Relaxed point defects in Fe3Co4Ge2 (P-3m1)

Each is one defect in a periodic cell, named by the atoms that it adds and removes. Nearby atoms may have rearranged, and its site needn't be the most stable one. Unless it was free, the lattice is the bulk crystal's, which may come from another functional.

As in place of one Co atom (AsCo35Fe27Ge18, net moment 127.3 μB), relaxed in r2SCAN:
81
Lattice="6.0278 -3.4802 -7.4646 0 6.9604 -7.4646 6.0278 3.4802 7.4646" pbc="T T T"
Fe 6.029 3.481 -14.84
As 6.035 3.485 -12.065
Fe 6.031 1.137 -10.749
Fe 4 4.655 -10.749
Fe 8.063 4.655 -10.749
Co 6.032 3.482 -9.767
Ge 6.031 -1.16 -9.127
Ge 4.012 2.317 -9.121
Ge 8.05 2.316 -9.119
Ge 2.011 5.802 -9.127
Ge 6.031 5.813 -9.119
Ge 10.05 5.802 -9.128
Co 6.031 1.165 -8.265
Co 4.025 4.64 -8.265
Co 8.037 4.64 -8.265
Fe 6.031 3.482 -7.398
Co 6.03 -1.136 -6.668
Co 4.015 2.318 -6.656
Co 8.046 2.318 -6.656
Co 2.031 5.79 -6.667
Co 6.031 5.809 -6.656
Co 10.027 5.789 -6.671
Ge 6.031 1.164 -5.799
Ge 4.023 4.641 -5.799
Ge 8.038 4.641 -5.799
Co 4.014 0 -4.997
Co 8.048 0.001 -4.997
Co 2.007 3.476 -4.997
Co 6.031 3.482 -4.969
Co 10.053 3.475 -4.997
Co 4.025 6.969 -4.997
Co 8.037 6.969 -4.997
Fe 6.031 -1.112 -4.17
Fe 4.016 2.318 -4.203
Fe 8.046 2.319 -4.203
Fe 2.052 5.779 -4.169
Fe 6.031 5.808 -4.203
Fe 10.015 5.782 -4.174
Fe 2.007 1.159 -3.273
Fe 6.031 1.166 -3.268
Fe 10.054 1.159 -3.274
Fe 4.025 4.64 -3.268
Fe 8.038 4.641 -3.269
Fe 6.031 8.128 -3.274
Co 4.019 0.009 -2.484
Co 8.042 0.009 -2.484
Co 2.017 3.476 -2.484
Co 6.031 3.482 -2.475
Co 10.045 3.477 -2.485
Co 4.029 6.96 -2.484
Co 8.033 6.961 -2.485
Ge 4.018 2.32 -1.676
Ge 8.044 2.32 -1.677
Ge 6.031 5.806 -1.677
Co 2.006 1.158 -0.818
Co 6.03 1.163 -0.813
Co 10.054 1.158 -0.819
Co 4.023 4.641 -0.813
Co 8.04 4.642 -0.813
Co 6.03 8.128 -0.819
Fe 4.034 -0.001 -0.015
Fe 8.026 0 -0.016
Fe 2.017 3.494 -0.015
Fe 6.031 3.482 -0.028
Fe 10.045 3.494 -0.015
Fe 4.013 6.951 -0.016
Fe 8.048 6.952 -0.015
Co 4.061 2.345 0.777
Co 8.002 2.344 0.777
Co 6.031 5.758 0.777
Ge 2.109 1.218 1.582
Ge 9.955 1.214 1.581
Ge 6.029 8.014 1.581
Ge 6.031 1.165 1.662
Ge 4.024 4.641 1.662
Ge 8.038 4.64 1.662
Co 6.031 3.482 2.467
Fe 4.031 2.327 3.265
Fe 8.031 2.327 3.265
Fe 6.031 5.792 3.265
Co 6.031 3.482 4.992

As in place of one Ge atom (AsCo36Fe27Ge17, net moment 131.2 μB), relaxed in r2SCAN:
81
Lattice="6.0278 -3.4802 -7.4646 0 6.9604 -7.4646 6.0278 3.4802 7.4646" pbc="T T T"
Co 6.031 3.483 -12.445
Fe 6.031 1.164 -10.727
Fe 4.008 4.634 -10.74
Fe 8.054 4.634 -10.74
Co 6.031 3.491 -9.938
Ge 6.031 -1.158 -9.126
Ge 4.021 2.321 -9.127
Ge 8.041 2.321 -9.127
Ge 2.011 5.802 -9.127
As 6.031 5.802 -9.126
Ge 10.05 5.802 -9.127
Co 6.031 1.16 -8.268
Co 4.03 4.647 -8.27
Co 8.033 4.646 -8.27
Fe 4.021 0.002 -7.463
Fe 2.013 3.482 -7.465
Fe 6.031 3.465 -7.451
Co 6.031 -1.158 -6.657
Co 4.02 2.321 -6.66
Co 8.042 2.322 -6.661
Co 2.011 5.801 -6.66
Co 6.031 5.802 -6.674
Co 10.051 5.801 -6.66
Ge 6.031 1.16 -5.802
Ge 4.021 4.642 -5.801
Ge 8.041 4.642 -5.801
Co 4.023 0.001 -4.98
Co 8.039 0.001 -4.981
Co 2.012 3.481 -4.983
Co 6.031 3.484 -4.983
Co 10.05 3.482 -4.983
Co 4.024 6.961 -4.983
Co 8.038 6.961 -4.982
Fe 6.031 -1.158 -4.193
Fe 4.02 2.322 -4.198
Fe 8.042 2.322 -4.198
Fe 2.012 5.801 -4.198
Fe 6.031 5.802 -4.201
Fe 10.05 5.8 -4.198
Fe 2.014 1.161 -3.263
Fe 6.031 1.178 -3.276
Fe 10.048 1.161 -3.263
Fe 4.022 4.642 -3.264
Fe 8.04 4.642 -3.265
Fe 6.031 8.122 -3.265
Co 4.029 -0.003 -2.473
Co 8.033 -0.002 -2.472
Co 2.012 3.482 -2.481
Co 6.031 3.483 -2.479
Co 10.049 3.482 -2.481
Co 4.022 6.962 -2.479
Co 8.04 6.962 -2.479
Ge 4.022 2.323 -1.662
Ge 8.04 2.323 -1.663
Ge 6.031 5.802 -1.663
Co 2.011 1.162 -0.803
Co 6.031 1.153 -0.805
Co 10.051 1.162 -0.803
Co 4.021 4.642 -0.802
Co 8.041 4.642 -0.802
Co 6.031 8.123 -0.802
Fe 0.003 0.001 0.002
Fe 4.007 0.01 0.014
Fe 8.055 0.01 0.015
Fe 2.013 3.482 0.002
Fe 6.031 3.481 0
Fe 4.021 6.963 0
Co 4.022 2.324 0.804
Co 8.04 2.324 0.805
Co 6.031 5.802 0.803
Ge 2.011 1.163 1.663
Ge 6.031 1.162 1.663
Ge 10.051 1.163 1.662
Ge 4.023 4.643 1.665
Ge 8.039 4.643 1.665
Ge 6.031 8.121 1.665
Co 6.031 3.483 2.482
Fe 4.022 2.323 3.266
Fe 8.039 2.323 3.266
Fe 6.031 5.802 3.267
Co 6.031 3.482 4.984

Bi in place of one Fe atom (BiCo36Fe26Ge18, net moment 126.1 μB), relaxed in r2SCAN:
81
Lattice="6.0278 -3.4802 -7.4646 0 6.9604 -7.4646 6.0278 3.4802 7.4646" pbc="T T T"
Co 6.028 3.404 -12.532
Fe 6.028 1.161 -10.747
Fe 3.877 4.559 -10.724
Fe 8.179 4.559 -10.724
Co 6.028 3.493 -9.915
Ge 6.028 -1.16 -9.151
Ge 4.015 2.314 -9.138
Ge 8.041 2.314 -9.138
Ge 2.002 5.8 -9.138
Ge 10.054 5.8 -9.138
Ge 6.028 5.8 -8.794
Co 6.028 1.172 -8.299
Co 4.001 4.63 -8.258
Co 8.055 4.63 -8.258
Fe 6.028 3.478 -7.448
Fe 4.017 6.962 -7.448
Fe 8.039 6.962 -7.448
Co 6.028 -1.16 -6.726
Co 4.002 2.328 -6.679
Co 8.054 2.328 -6.679
Co 2.008 5.782 -6.679
Co 10.047 5.782 -6.679
Co 6.028 5.8 -6.51
Ge 6.028 1.246 -5.88
Ge 4.001 4.63 -5.787
Ge 8.055 4.63 -5.787
Co 3.952 0.038 -5.068
Co 8.103 0.038 -5.068
Co 2 3.475 -4.994
Co 6.028 3.511 -4.973
Co 10.056 3.475 -4.994
Co 4.045 6.945 -4.973
Co 8.01 6.945 -4.973
Fe 4.013 2.332 -4.204
Fe 8.042 2.332 -4.204
Fe 2.017 5.79 -4.204
Fe 10.039 5.79 -4.204
Bi 6.028 -1.16 -4.086
Fe 6.028 5.8 -4.124
Fe 2.01 1.159 -3.283
Fe 10.045 1.159 -3.283
Fe 6.028 1.323 -3.26
Fe 4.014 4.638 -3.261
Fe 8.041 4.638 -3.261
Fe 6.028 8.125 -3.261
Co 4.03 -0.006 -2.45
Co 8.026 -0.006 -2.45
Co 2.009 3.48 -2.492
Co 6.028 3.517 -2.457
Co 10.047 3.48 -2.492
Co 4.051 6.942 -2.457
Co 8.005 6.942 -2.457
Ge 4.015 2.326 -1.673
Ge 8.041 2.326 -1.673
Ge 6.028 5.8 -1.616
Co 2.02 1.154 -0.834
Co 6.028 1.18 -0.793
Co 10.036 1.154 -0.834
Co 4.016 4.639 -0.805
Co 8.04 4.639 -0.805
Co 6.028 8.124 -0.805
Fe 2.01 3.481 -0.026
Fe 6.028 3.491 0.005
Fe 10.046 3.481 -0.026
Fe 4.028 6.955 0.005
Fe 8.027 6.955 0.005
Co 4.034 2.33 0.785
Co 8.022 2.33 0.785
Co 6.028 5.8 0.813
Ge 2.084 1.117 1.584
Ge 9.972 1.117 1.584
Ge 6.028 1.181 1.678
Ge 4.04 4.653 1.65
Ge 8.015 4.653 1.65
Ge 6.028 8.095 1.65
Co 6.028 3.491 2.471
Fe 4.031 2.319 3.26
Fe 8.025 2.319 3.26
Fe 6.028 5.8 3.271
Co 6.028 3.481 4.973
Fe 6.028 3.479 7.438

Bi in place of one Co atom (BiCo35Fe27Ge18, net moment 127.2 μB), relaxed in r2SCAN:
81
Lattice="6.0278 -3.4802 -7.4646 0 6.9604 -7.4646 6.0278 3.4802 7.4646" pbc="T T T"
Bi 6.032 3.483 -12.293
Fe 6.031 1.105 -10.737
Fe 3.972 4.671 -10.737
Fe 8.091 4.671 -10.737
Co 6.031 3.482 -9.747
Ge 6.031 -1.157 -9.123
Ge 4.015 2.318 -9.107
Ge 8.047 2.318 -9.106
Ge 2.014 5.801 -9.123
Ge 6.031 5.809 -9.105
Ge 10.048 5.801 -9.124
Co 6.031 1.159 -8.253
Co 4.019 4.644 -8.253
Co 8.043 4.643 -8.254
Fe 4.02 0.019 -7.477
Fe 2.026 3.472 -7.477
Fe 6.031 3.482 -7.396
Co 6.03 -1.165 -6.642
Co 4.018 2.32 -6.649
Co 8.044 2.32 -6.649
Co 2.006 5.805 -6.642
Co 6.031 5.806 -6.649
Co 10.054 5.805 -6.643
Ge 6.031 1.167 -5.794
Ge 4.026 4.639 -5.794
Ge 8.036 4.639 -5.794
Co 4.009 0.018 -4.99
Co 8.053 0.019 -4.991
Co 2.02 3.462 -4.99
Co 6.031 3.482 -4.966
Co 10.041 3.462 -4.991
Co 4.043 6.965 -4.991
Co 8.018 6.965 -4.991
Fe 4.02 2.321 -4.197
Fe 8.042 2.321 -4.197
Fe 6.031 5.804 -4.197
Fe 6.03 -0.998 -4.116
Fe 2.15 5.721 -4.116
Fe 9.912 5.723 -4.117
Fe 2.013 1.162 -3.28
Fe 6.031 1.203 -3.252
Fe 10.049 1.162 -3.281
Fe 4.057 4.621 -3.252
Fe 8.005 4.621 -3.251
Fe 6.031 8.122 -3.281
Co 4.017 0.016 -2.471
Co 8.045 0.015 -2.471
Co 2.022 3.471 -2.471
Co 6.031 3.482 -2.461
Co 10.04 3.471 -2.471
Co 4.036 6.959 -2.471
Co 8.026 6.959 -2.471
Ge 4.024 2.324 -1.68
Ge 8.038 2.323 -1.68
Ge 6.031 5.799 -1.68
Co 2.021 1.167 -0.826
Co 6.031 1.158 -0.807
Co 10.041 1.166 -0.827
Co 4.018 4.644 -0.807
Co 8.044 4.644 -0.807
Co 6.031 8.112 -0.827
Fe 4.037 -0.005 -0.012
Fe 8.024 -0.005 -0.013
Fe 2.014 3.499 -0.012
Fe 6.031 3.482 -0.05
Fe 4.008 6.951 -0.013
Co 4.104 2.37 0.756
Co 7.958 2.369 0.755
Co 6.031 5.707 0.755
Ge 2.231 1.288 1.554
Ge 9.831 1.287 1.553
Ge 6.03 7.871 1.553
Ge 6.031 1.165 1.663
Ge 4.024 4.64 1.663
Ge 8.038 4.641 1.663
Co 6.031 3.482 2.443
Fe 4.042 2.334 3.27
Fe 8.02 2.333 3.27
Fe 6.031 5.779 3.27
Co 6.031 3.482 4.957
Fe 6.03 3.481 7.388

Bi in place of one Ge atom (BiCo36Fe27Ge17, net moment 130.8 μB), relaxed in r2SCAN:
81
Lattice="6.0278 -3.4802 -7.4646 0 6.9604 -7.4646 6.0278 3.4802 7.4646" pbc="T T T"
Co 6.031 3.471 -12.469
Fe 3.988 4.622 -10.758
Fe 8.074 4.622 -10.759
Fe 6.031 1.131 -10.744
Co 6.03 3.375 -9.979
Ge 6.031 -1.158 -9.145
Ge 4.01 2.307 -9.126
Ge 8.052 2.308 -9.126
Ge 1.994 5.799 -9.126
Bi 6.031 5.802 -9.135
Ge 10.068 5.799 -9.126
Co 6.031 1.155 -8.274
Co 3.939 4.594 -8.229
Co 8.123 4.594 -8.229
Fe 6.031 3.444 -7.433
Co 6.031 -1.158 -6.696
Co 4.016 2.317 -6.658
Co 8.046 2.317 -6.658
Co 2.005 5.8 -6.658
Co 10.056 5.8 -6.658
Co 6.031 5.802 -6.557
Ge 6.031 1.161 -5.812
Ge 4.011 4.636 -5.781
Ge 8.051 4.636 -5.781
Co 4.012 0.007 -5.004
Co 8.05 0.007 -5.005
Co 2.008 3.479 -4.982
Co 6.031 3.483 -4.973
Co 10.054 3.479 -4.981
Co 4.022 6.962 -4.973
Co 8.04 6.962 -4.972
Fe 6.031 -1.158 -4.295
Fe 4.015 2.325 -4.199
Fe 8.047 2.325 -4.199
Fe 2.012 5.795 -4.199
Fe 6.031 5.802 -4.162
Fe 10.05 5.794 -4.199
Fe 1.986 1.177 -3.279
Fe 6.03 1.201 -3.294
Fe 10.076 1.177 -3.279
Fe 4.019 4.641 -3.258
Fe 8.042 4.641 -3.258
Fe 6.031 8.125 -3.258
Co 3.929 0.054 -2.514
Co 8.133 0.055 -2.513
Co 2.011 3.481 -2.483
Co 6.031 3.491 -2.471
Co 10.051 3.481 -2.484
Co 4.03 6.958 -2.471
Co 8.032 6.958 -2.472
Ge 4.015 2.339 -1.661
Ge 8.046 2.339 -1.661
Ge 6.031 5.802 -1.648
Co 2.007 1.165 -0.809
Co 10.055 1.165 -0.809
Co 6.031 1.257 -0.764
Co 4.023 4.643 -0.799
Co 8.039 4.643 -0.799
Co 6.031 8.121 -0.799
Fe 3.989 0.021 0.032
Fe 8.073 0.021 0.033
Fe 2.015 3.483 -0.009
Fe 6.031 3.509 0.015
Fe 10.047 3.483 -0.009
Fe 4.045 6.949 0.015
Fe 8.017 6.948 0.015
Co 4.02 2.329 0.807
Co 8.042 2.329 0.807
Co 6.031 5.802 0.814
Ge 2.012 1.162 1.653
Ge 6.031 1.174 1.683
Ge 10.05 1.162 1.653
Ge 4.025 4.644 1.662
Ge 8.037 4.644 1.662
Ge 6.031 8.118 1.662
Co 6.031 3.487 2.484
Fe 4.028 2.326 3.266
Fe 8.033 2.326 3.265
Fe 6.031 5.802 3.256
Co 6.031 3.484 4.981
Fe 6.031 3.479 7.456

Cd in place of one Fe atom (CdCo36Fe26Ge18, net moment 127.6 μB), relaxed in r2SCAN:
81
Lattice="6.0278 -3.4802 -7.4646 0 6.9604 -7.4646 6.0278 3.4802 7.4646" pbc="T T T"
Co 6.028 3.392 -12.5
Fe 6.028 1.156 -10.734
Fe 3.926 4.587 -10.706
Fe 8.13 4.587 -10.706
Co 6.028 3.48 -9.946
Ge 6.028 -1.16 -9.145
Ge 4.018 2.313 -9.129
Ge 8.037 2.313 -9.129
Ge 2.003 5.804 -9.129
Ge 10.052 5.804 -9.129
Ge 6.028 5.8 -8.964
Co 6.028 1.167 -8.281
Co 4.009 4.635 -8.261
Co 8.047 4.635 -8.261
Fe 2.007 3.479 -7.459
Fe 6.028 3.476 -7.458
Co 6.028 -1.16 -6.741
Co 4.012 2.326 -6.669
Co 8.044 2.326 -6.669
Co 2.011 5.792 -6.669
Co 10.045 5.792 -6.669
Co 6.028 5.8 -6.597
Ge 6.028 1.177 -5.83
Ge 4.013 4.637 -5.793
Ge 8.042 4.637 -5.793
Co 3.942 0.044 -5.035
Co 8.114 0.044 -5.035
Co 2.007 3.479 -4.983
Co 6.028 3.489 -4.979
Co 10.049 3.479 -4.983
Co 4.026 6.956 -4.979
Co 8.029 6.956 -4.979
Fe 4.014 2.329 -4.205
Fe 8.041 2.329 -4.205
Fe 2.015 5.792 -4.205
Fe 6.028 5.8 -4.172
Fe 10.041 5.792 -4.205
Cd 6.028 -1.16 -4.115
Fe 2.005 1.162 -3.269
Fe 10.05 1.162 -3.269
Fe 4.02 4.641 -3.26
Fe 8.036 4.641 -3.26
Fe 6.028 8.119 -3.26
Fe 6.028 1.267 -3.241
Co 4.018 0 -2.481
Co 8.038 0 -2.481
Co 2.011 3.481 -2.491
Co 6.028 3.503 -2.471
Co 10.045 3.481 -2.491
Co 4.038 6.949 -2.471
Co 8.018 6.949 -2.471
Ge 4.013 2.324 -1.665
Ge 8.043 2.324 -1.665
Ge 6.028 5.8 -1.64
Co 2.015 1.157 -0.816
Co 6.028 1.171 -0.796
Co 10.041 1.157 -0.816
Co 4.019 4.641 -0.807
Co 8.037 4.641 -0.807
Co 6.028 8.12 -0.807
Fe 4.015 0.002 0.007
Fe 8.041 0.002 0.007
Fe 2.01 3.48 -0.009
Fe 6.028 3.483 0.006
Fe 10.046 3.48 -0.009
Fe 4.021 6.959 0.006
Co 4.027 2.323 0.796
Co 8.029 2.323 0.796
Co 6.028 5.8 0.805
Ge 2.024 1.152 1.635
Ge 10.032 1.152 1.635
Ge 6.028 1.166 1.671
Ge 4.038 4.651 1.652
Ge 8.018 4.651 1.652
Ge 6.028 8.098 1.652
Co 6.028 3.483 2.481
Fe 4.028 2.319 3.26
Fe 8.027 2.319 3.26
Fe 6.028 5.8 3.264
Co 6.028 3.478 4.973
Fe 6.028 3.48 7.455

Cd in place of one Co atom (CdCo35Fe27Ge18, net moment 128.6 μB), relaxed in r2SCAN:
81
Lattice="6.0278 -3.4802 -7.4646 0 6.9604 -7.4646 6.0278 3.4802 7.4646" pbc="T T T"
Cd 6.031 3.482 -12.372
Fe 6.031 1.152 -10.733
Fe 4.013 4.647 -10.733
Fe 8.048 4.647 -10.733
Co 6.031 3.482 -9.819
Ge 6.031 -1.152 -9.125
Ge 4.017 2.319 -9.121
Ge 8.045 2.319 -9.121
Ge 2.018 5.799 -9.125
Ge 6.031 5.807 -9.121
Ge 10.044 5.799 -9.125
Co 6.031 1.157 -8.259
Co 4.018 4.644 -8.259
Co 8.044 4.644 -8.26
Fe 4.02 0.009 -7.47
Fe 2.018 3.477 -7.47
Fe 6.031 3.482 -7.427
Co 4.019 2.32 -6.655
Co 8.043 2.32 -6.655
Co 6.031 5.805 -6.655
Co 6.031 -1.163 -6.648
Co 2.008 5.805 -6.648
Co 10.054 5.804 -6.648
Ge 6.031 1.169 -5.801
Ge 4.028 4.639 -5.801
Ge 8.034 4.639 -5.801
Co 4.007 0.017 -4.984
Co 8.055 0.017 -4.985
Co 2.018 3.462 -4.984
Co 6.031 3.482 -4.965
Co 10.043 3.461 -4.985
Co 4.042 6.967 -4.985
Co 8.019 6.967 -4.985
Fe 6.031 -1.016 -4.158
Fe 4.02 2.321 -4.197
Fe 8.042 2.321 -4.197
Fe 2.135 5.731 -4.158
Fe 9.927 5.731 -4.159
Fe 6.031 5.804 -4.197
Fe 2.012 1.162 -3.272
Fe 10.049 1.162 -3.272
Fe 6.031 8.122 -3.272
Fe 6.031 1.192 -3.249
Fe 4.047 4.627 -3.249
Fe 8.014 4.627 -3.249
Co 4.016 0.012 -2.474
Co 8.046 0.012 -2.475
Co 2.019 3.472 -2.474
Co 6.031 3.482 -2.463
Co 10.044 3.472 -2.474
Co 4.033 6.962 -2.475
Co 8.029 6.962 -2.474
Ge 4.025 2.324 -1.669
Ge 8.036 2.324 -1.669
Ge 6.031 5.798 -1.669
Co 2.02 1.166 -0.82
Co 6.031 1.161 -0.801
Co 10.042 1.166 -0.82
Co 4.021 4.642 -0.801
Co 8.04 4.642 -0.801
Co 6.031 8.114 -0.82
Fe 4.029 -0.001 -0.005
Fe 8.033 -0.001 -0.006
Fe 2.014 3.489 -0.005
Fe 6.031 3.482 -0.016
Fe 4.016 6.957 -0.006
Co 4.059 2.343 0.783
Co 8.003 2.343 0.783
Co 6.031 5.759 0.783
Ge 2.129 1.229 1.608
Ge 9.933 1.229 1.608
Ge 6.031 7.987 1.608
Ge 6.031 1.167 1.661
Ge 4.026 4.639 1.661
Ge 8.036 4.639 1.661
Co 6.031 3.482 2.462
Fe 4.027 2.325 3.269
Fe 8.035 2.325 3.268
Fe 6.031 5.796 3.268
Co 6.031 3.482 4.953
Fe 6.031 3.482 7.366

Cd in place of one Ge atom (CdCo36Fe27Ge17, net moment 132.1 μB), relaxed in r2SCAN:
81
Lattice="6.0278 -3.4802 -7.4646 0 6.9604 -7.4646 6.0278 3.4802 7.4646" pbc="T T T"
Co 6.031 3.477 -12.456
Fe 6.031 1.141 -10.737
Fe 4.016 4.639 -10.717
Fe 8.046 4.638 -10.718
Co 6.031 3.396 -9.995
Ge 6.031 -1.158 -9.139
Ge 4.018 2.314 -9.122
Ge 8.043 2.315 -9.122
Ge 2.004 5.803 -9.122
Cd 6.031 5.802 -9.129
Ge 10.057 5.803 -9.123
Co 6.031 1.158 -8.27
Co 3.948 4.6 -8.235
Co 8.114 4.599 -8.235
Fe 4.022 0.002 -7.471
Fe 6.031 3.49 -7.471
Co 6.031 -1.158 -6.686
Co 4.022 2.317 -6.656
Co 8.04 2.317 -6.656
Co 2.008 5.804 -6.656
Co 10.053 5.804 -6.656
Co 6.031 5.802 -6.566
Ge 6.031 1.167 -5.807
Ge 4.017 4.639 -5.79
Ge 8.045 4.639 -5.79
Co 4.018 0.004 -4.992
Co 8.044 0.004 -4.992
Co 2.01 3.48 -4.974
Co 6.031 3.478 -4.966
Co 10.052 3.48 -4.974
Co 4.019 6.964 -4.966
Co 8.043 6.964 -4.966
Fe 6.031 -1.158 -4.272
Fe 4.019 2.324 -4.204
Fe 8.042 2.324 -4.204
Fe 2.013 5.799 -4.204
Fe 6.031 5.802 -4.177
Fe 10.049 5.799 -4.204
Fe 1.994 1.172 -3.273
Fe 6.031 1.169 -3.253
Fe 10.068 1.172 -3.273
Fe 4.019 4.641 -3.255
Fe 8.042 4.641 -3.255
Fe 6.031 8.125 -3.255
Co 3.947 0.044 -2.53
Co 8.115 0.045 -2.529
Co 2.012 3.482 -2.487
Co 6.031 3.49 -2.483
Co 10.05 3.481 -2.487
Co 4.028 6.958 -2.483
Co 8.034 6.958 -2.483
Ge 4.017 2.328 -1.658
Ge 8.045 2.328 -1.658
Ge 6.031 5.802 -1.647
Co 2.009 1.164 -0.806
Co 6.031 1.247 -0.77
Co 10.053 1.164 -0.806
Co 4.022 4.642 -0.802
Co 8.04 4.642 -0.802
Co 6.031 8.122 -0.802
Fe 0.003 0.002 -0.006
Fe 4.029 -0.003 -0.007
Fe 8.033 -0.002 -0.006
Fe 2.012 3.482 -0.006
Fe 6.031 3.5 0.013
Fe 4.037 6.953 0.013
Fe 8.025 6.953 0.012
Co 4.018 2.324 0.809
Co 8.044 2.324 0.809
Co 6.031 5.802 0.817
Ge 2.017 1.16 1.657
Ge 6.031 1.167 1.675
Ge 10.045 1.159 1.657
Ge 4.02 4.641 1.658
Ge 8.042 4.642 1.659
Ge 6.031 8.124 1.659
Co 6.031 3.485 2.491
Fe 4.025 2.322 3.261
Fe 8.037 2.323 3.261
Fe 6.031 5.802 3.252
Co 6.031 3.483 4.977

Zr in place of one Fe atom (Co36Fe26Ge18Zr, net moment 127 μB), relaxed in r2SCAN:
81
Lattice="6.0278 -3.4802 -7.4646 0 6.9604 -7.4646 6.0278 3.4802 7.4646" pbc="T T T"
Co 6.028 3.48 -12.338
Fe 6.028 1.153 -10.717
Fe 4.013 4.644 -10.717
Fe 8.043 4.644 -10.717
Co 6.028 3.48 -9.895
Ge 6.028 -1.14 -9.139
Ge 4.02 2.321 -9.124
Ge 8.035 2.321 -9.124
Ge 2.026 5.79 -9.139
Ge 6.028 5.798 -9.124
Ge 10.029 5.79 -9.139
Co 6.028 1.168 -8.26
Co 4.025 4.636 -8.26
Co 8.031 4.636 -8.26
Fe 4.012 0.011 -7.465
Fe 2.015 3.47 -7.465
Fe 6.028 3.48 -7.453
Co 4.014 2.318 -6.66
Co 8.041 2.318 -6.66
Co 6.028 5.805 -6.66
Co 6.028 -1.065 -6.627
Co 2.091 5.753 -6.627
Co 9.964 5.753 -6.627
Ge 6.028 1.199 -5.785
Ge 4.053 4.621 -5.785
Ge 8.003 4.621 -5.785
Co 4.018 0.009 -4.978
Co 8.037 0.009 -4.978
Co 2.017 3.476 -4.978
Co 6.028 3.48 -4.977
Co 10.039 3.476 -4.978
Co 4.026 6.956 -4.978
Co 8.029 6.956 -4.978
Fe 6.028 -1.151 -4.185
Fe 4.017 2.319 -4.201
Fe 8.038 2.319 -4.201
Fe 2.017 5.796 -4.185
Fe 6.028 5.802 -4.201
Fe 10.039 5.796 -4.185
Fe 2.017 1.164 -3.28
Fe 6.028 1.159 -3.263
Fe 10.039 1.164 -3.28
Fe 4.017 4.641 -3.263
Fe 8.038 4.641 -3.263
Fe 6.028 8.112 -3.28
Co 4.026 0.004 -2.487
Co 8.029 0.004 -2.487
Co 2.017 3.485 -2.487
Co 6.028 3.48 -2.488
Co 10.039 3.485 -2.487
Co 4.018 6.951 -2.487
Co 8.037 6.951 -2.487
Ge 4.053 2.34 -1.679
Ge 8.003 2.34 -1.679
Ge 6.028 5.761 -1.679
Co 2.091 1.207 -0.838
Co 6.028 1.155 -0.805
Co 9.964 1.207 -0.838
Co 4.014 4.643 -0.805
Co 8.041 4.643 -0.805
Co 6.028 8.026 -0.838
Zr 0 0 0
Fe 4.031 0 0
Fe 8.025 0 0
Fe 2.015 3.491 0
Fe 6.028 3.48 -0.012
Fe 4.012 6.95 0
Co 4.025 2.324 0.796
Co 8.031 2.324 0.796
Co 6.028 5.793 0.796
Ge 2.026 1.17 1.674
Ge 6.028 1.162 1.66
Ge 10.029 1.17 1.674
Ge 4.02 4.639 1.66
Ge 8.035 4.639 1.66
Ge 6.028 8.101 1.674
Co 6.028 3.48 2.431
Fe 4.013 2.317 3.252
Fe 8.043 2.317 3.252
Fe 6.028 5.807 3.252
Co 6.028 3.48 4.873

Zr in place of one Co atom (Co35Fe27Ge18Zr, net moment 127.7 μB), relaxed in r2SCAN:
81
Lattice="6.0278 -3.4802 -7.4646 0 6.9604 -7.4646 6.0278 3.4802 7.4646" pbc="T T T"
Zr 6.028 3.48 -12.352
Fe 6.028 1.128 -10.723
Fe 3.991 4.656 -10.723
Fe 8.065 4.656 -10.723
Co 6.028 3.48 -9.82
Ge 6.028 -1.153 -9.133
Ge 4.016 2.319 -9.117
Ge 8.039 2.319 -9.117
Ge 2.016 5.797 -9.133
Ge 6.028 5.803 -9.117
Ge 10.04 5.797 -9.133
Co 6.028 1.158 -8.254
Co 4.017 4.641 -8.254
Co 8.039 4.641 -8.254
Fe 4.019 0.007 -7.472
Fe 8.036 0.007 -7.472
Fe 2.016 3.477 -7.472
Fe 10.04 3.477 -7.472
Fe 4.025 6.956 -7.472
Fe 8.031 6.956 -7.472
Fe 6.028 3.48 -7.408
Co 6.028 -1.158 -6.666
Co 4.015 2.318 -6.655
Co 8.041 2.318 -6.655
Co 2.011 5.799 -6.666
Co 6.028 5.805 -6.655
Co 10.045 5.799 -6.666
Ge 6.028 1.161 -5.796
Ge 4.02 4.64 -5.796
Ge 8.036 4.64 -5.796
Co 4.007 0.024 -4.978
Co 8.048 0.024 -4.978
Co 2.024 3.459 -4.978
Co 6.028 3.48 -4.964
Co 10.032 3.459 -4.978
Co 4.045 6.958 -4.978
Co 8.011 6.958 -4.978
Fe 4.022 2.322 -4.199
Fe 8.034 2.322 -4.199
Fe 6.028 5.797 -4.199
Fe 6.028 -1.035 -4.144
Fe 2.117 5.738 -4.144
Fe 9.938 5.738 -4.144
Fe 2.008 1.159 -3.277
Fe 10.047 1.159 -3.277
Fe 6.028 8.122 -3.277
Fe 6.028 1.2 -3.248
Fe 4.053 4.62 -3.248
Fe 8.002 4.62 -3.248
Co 4.018 0.008 -2.482
Co 8.038 0.008 -2.482
Co 2.016 3.476 -2.482
Co 6.028 3.48 -2.456
Co 10.039 3.476 -2.482
Co 4.026 6.957 -2.482
Co 8.03 6.957 -2.482
Ge 4.017 2.319 -1.67
Ge 8.039 2.319 -1.67
Ge 6.028 5.802 -1.67
Co 2.014 1.163 -0.833
Co 6.028 1.162 -0.804
Co 10.042 1.163 -0.833
Co 4.02 4.639 -0.804
Co 8.036 4.639 -0.804
Co 6.028 8.115 -0.833
Fe 6.028 3.48 -0.018
Co 4.053 2.34 0.78
Co 8.003 2.34 0.78
Co 6.028 5.761 0.78
Ge 2.134 1.232 1.601
Ge 9.921 1.232 1.601
Ge 6.028 7.976 1.601
Ge 6.028 1.162 1.659
Ge 4.02 4.639 1.659
Ge 8.035 4.639 1.659
Co 6.028 3.48 2.452
Fe 4.027 2.325 3.261
Fe 8.028 2.325 3.261
Fe 6.028 5.79 3.261
Co 6.028 3.48 4.934
Fe 6.028 3.48 7.368
